Relaxed crystal structures

MgHfSe3 (Fddd), relaxed in r2SCAN+rVV10:
{"group": "Fddd", "origin": 1, "cell": {"a": 10.931, "b": 7.674, "c": 22.634}, "sites": [["Hf", "16g", 0, 0, 0.0838], ["Mg", "16g", 0, 0, 0.2483], ["Se", "16f", 0, 0.244, 0], ["Se", "32h", 0.006, 0.2504, 0.1656]]}

MgSnSe3 (Fddd), relaxed in r2SCAN+rVV10:
{"group": "Fddd", "origin": 1, "cell": {"a": 10.887, "b": 7.781, "c": 23.263}, "sites": [["Sn", "16g", 0, 0, 0.0805], ["Mg", "16g", 0, 0, 0.2462], ["Se", "16f", 0, 0.2503, 0], ["Se", "32h", 0.0082, 0.2506, 0.1667]]}

MgSnSe3 (R-3), relaxed in r2SCAN+rVV10:
{"group": "R-3", "cell": {"a": 6.791, "c": 18.272}, "sites": [["Mg", "6c", 0, 0, 0.3552], ["Sn", "6c", 0, 0, 0.1521], ["Se", "18f", 0.3057, 0.0073, 0.2518]]}

Mg2Sn3Se8 (P4332), relaxed in r2SCAN+rVV10:
{"group": "P4_332", "cell": {"a": 11.114}, "sites": [["Mg", "8c", -0.0071, -0.0071, -0.0071], ["Sn", "12d", 0.125, 0.3602, 0.8898], ["Se", "8c", 0.3906, 0.3906, 0.3906], ["Se", "24e", 0.1266, 0.1149, 0.3818]]}

Mg2SnSe4 (Imma), relaxed in r2SCAN+rVV10:
{"group": "Imma", "cell": {"a": 7.863, "b": 7.995, "c": 11.051}, "sites": [["Sn", "4a", 0, 0, 0], ["Mg", "4d", 0.25, 0.25, 0.75], ["Mg", "4e", 0, 0.25, 0.3566], ["Se", "8h", 0, -0.0215, 0.2394], ["Se", "8i", 0.2404, 0.25, -0.0047]]}

Mg2Sn5Se12 (P2/m), relaxed in r2SCAN+rVV10:
{"group": "P2/m", "cell": {"a": 6.644, "b": 11.552, "c": 6.781, "beta": 108.85}, "sites": [["Mg", "1a", 0, 0, 0], ["Mg", "1g", 0.5, 0, 0.5], ["Sn", "2j", 0.5, 0.1649, 0], ["Sn", "2i", 0, 0.3371, 0], ["Sn", "1e", 0.5, 0.5, 0], ["Se", "2m", 0.2597, 0, 0.7463], ["Se", "4o", 0.2503, 0.1654, 0.2376], ["Se", "4o", 0.248, 0.3333, 0.7574], ["Se", "2n", 0.2509, 0.5, 0.2475]]}

Mg2Sn5Se12 (P2/m), relaxed in r2SCAN:
{"group": "P2/m", "cell": {"a": 6.675, "b": 11.599, "c": 6.902, "beta": 108.59}, "sites": [["Mg", "1a", 0, 0, 0], ["Mg", "1g", 0.5, 0, 0.5], ["Sn", "2j", 0.5, 0.1643, 0], ["Sn", "2i", 0, 0.3366, 0], ["Sn", "1e", 0.5, 0.5, 0], ["Se", "2m", 0.264, 0, 0.7489], ["Se", "4o", 0.2494, 0.1643, 0.2326], ["Se", "4o", 0.2501, 0.3331, 0.7634], ["Se", "2n", 0.2485, 0.5, 0.2414]]}

MgSn2Se5 (P2/c), relaxed in r2SCAN+rVV10:
{"group": "P2/c", "cell": {"a": 6.725, "b": 19.272, "c": 6.633, "beta": 108.17}, "sites": [["Mg", "2e", 0, 0.0487, 0.25], ["Mg", "2f", 0.5, 0.9525, 0.25], ["Sn", "2e", 0, 0.8478, 0.25], ["Sn", "2e", 0, 0.2529, 0.25], ["Sn", "2e", 0, 0.6492, 0.25], ["Sn", "2e", 0, 0.4505, 0.25], ["Se", "4g", 0.7496, 0.0495, 0.5147], ["Se", "4g", 0.2367, 0.1495, 0.4997], ["Se", "4g", 0.7546, 0.2513, 0.5004], ["Se", "4g", 0.2473, 0.3511, 0.4961], ["Se", "4g", 0.7535, 0.4502, 0.5052]]}

Mg2Sn3Se8 (P-3m1), relaxed in r2SCAN+rVV10:
{"group": "P-3m1", "cell": {"a": 7.68, "c": 6.275}, "sites": [["Mg", "1a", 0, 0, 0], ["Mg", "1b", 0, 0, 0.5], ["Sn", "3e", 0.5, 0, 0], ["Se", "6i", 0.1683, 0.8317, 0.2532], ["Se", "2d", "1/3", "2/3", 0.7575]]}

Mg8Sn3Se14 (P2/c), relaxed in r2SCAN+rVV10:
{"group": "P2/c", "cell": {"a": 6.691, "b": 27.001, "c": 6.65, "beta": 109.01}, "sites": [["Mg", "2e", 0, 0.0357, 0.25], ["Mg", "2e", 0, 0.8934, 0.25], ["Mg", "2e", 0, 0.1802, 0.25], ["Mg", "2e", 0, 0.7494, 0.25], ["Mg", "2f", 0.5, 0.964, 0.25], ["Mg", "2f", 0.5, 0.1069, 0.25], ["Mg", "2f", 0.5, 0.8229, 0.25], ["Mg", "2f", 0.5, 0.2472, 0.25], ["Sn", "2e", 0, 0.3223, 0.25], ["Sn", "2e", 0, 0.6052, 0.25], ["Sn", "2e", 0, 0.4642, 0.25], ["Se", "4g", 0.7498, 0.0356, 0.5003], ["Se", "4g", 0.2488, 0.1071, 0.4981], ["Se", "4g", 0.7484, 0.1781, 0.5055], ["Se", "4g", 0.2501, 0.2496, 0.4927], ["Se", "4g", 0.76, 0.3211, 0.496], ["Se", "4g", 0.2472, 0.3934, 0.5033], ["Se", "4g", 0.7507, 0.4647, 0.5001]]}

Mg2Sn3Se8 (P2/c), relaxed in r2SCAN+rVV10:
{"group": "P2/c", "cell": {"a": 6.726, "b": 15.435, "c": 6.635, "beta": 108.13}, "sites": [["Mg", "2e", 0, 0.0609, 0.25], ["Mg", "2f", 0.5, 0.9407, 0.25], ["Sn", "2e", 0, 0.8101, 0.25], ["Sn", "2e", 0, 0.3155, 0.25], ["Sn", "2e", 0, 0.5624, 0.25], ["Se", "4g", 0.7498, 0.0617, 0.5149], ["Se", "4g", 0.2367, 0.1865, 0.4995], ["Se", "4g", 0.7545, 0.3136, 0.5006], ["Se", "4g", 0.247, 0.4382, 0.4959]]}

Mg2SnSe4 (P2/m), relaxed in r2SCAN+rVV10:
{"group": "P2/m", "cell": {"a": 6.647, "b": 26.989, "c": 6.694, "beta": 108.96}, "sites": [["Mg", "1a", 0, 0, 0], ["Mg", "1g", 0.5, 0, 0.5], ["Mg", "2j", 0.5, 0.0711, 0], ["Mg", "2k", 0, 0.0714, 0.5], ["Mg", "2i", 0, 0.1446, 0], ["Mg", "2l", 0.5, 0.1415, 0.5], ["Mg", "2j", 0.5, 0.215, 0], ["Mg", "2k", 0, 0.2117, 0.5], ["Sn", "2i", 0, 0.2868, 0], ["Sn", "2j", 0.5, 0.3592, 0], ["Sn", "2i", 0, 0.4289, 0], ["Sn", "1e", 0.5, 0.5, 0], ["Se", "2m", 0.2505, 0, 0.7496], ["Se", "4o", 0.2481, 0.0714, 0.2488], ["Se", "4o", 0.2555, 0.1426, 0.7483], ["Se", "4o", 0.2426, 0.214, 0.25], ["Se", "4o", 0.2461, 0.2856, 0.7601], ["Se", "4o", 0.2531, 0.3579, 0.2469], ["Se", "4o", 0.2504, 0.4292, 0.7505], ["Se", "2n", 0.2484, 0.5, 0.248]]}

Mg2SnSe4 (P2/m), relaxed in r2SCAN:
{"group": "P2/m", "cell": {"a": 6.67, "b": 27.091, "c": 6.744, "beta": 108.88}, "sites": [["Mg", "1a", 0, 0, 0], ["Mg", "1g", 0.5, 0, 0.5], ["Mg", "2j", 0.5, 0.0709, 0], ["Mg", "2k", 0, 0.0712, 0.5], ["Mg", "2i", 0, 0.1441, 0], ["Mg", "2l", 0.5, 0.1411, 0.5], ["Mg", "2j", 0.5, 0.2143, 0], ["Mg", "2k", 0, 0.2112, 0.5], ["Sn", "2i", 0, 0.2861, 0], ["Sn", "2j", 0.5, 0.3588, 0], ["Sn", "2i", 0, 0.4287, 0], ["Sn", "1e", 0.5, 0.5, 0], ["Se", "2m", 0.2506, 0, 0.7496], ["Se", "4o", 0.248, 0.0712, 0.2488], ["Se", "4o", 0.256, 0.1422, 0.7477], ["Se", "4o", 0.2407, 0.2132, 0.2488], ["Se", "4o", 0.2467, 0.2848, 0.7632], ["Se", "4o", 0.2518, 0.3575, 0.2433], ["Se", "4o", 0.2517, 0.429, 0.7538], ["Se", "2n", 0.2471, 0.5, 0.2447]]}

Mg2SnSe4 (Fd-3m), relaxed in r2SCAN+rVV10:
{"group": "Fd-3m", "origin": 2, "cell": {"a": 11.11}, "sites": [["Sn", "8a", 0.125, 0.125, 0.125], ["Mg", "16d", 0.5, 0.5, 0.5], ["Se", "32e", 0.2581, 0.2581, 0.2581]]}

Mg2SnSe4 (P4122), relaxed in r2SCAN+rVV10:
{"group": "P4_122", "cell": {"a": 7.907, "c": 11.116}, "sites": [["Mg", "4a", 0, 0.2397, 0], ["Sn", "4b", 0.5, 0.2353, 0], ["Mg", "4c", 0.254, 0.254, 0.375], ["Se", "8d", -0.0114, 0.2498, 0.2444], ["Se", "8d", 0.5222, 0.2504, 0.2428]]}
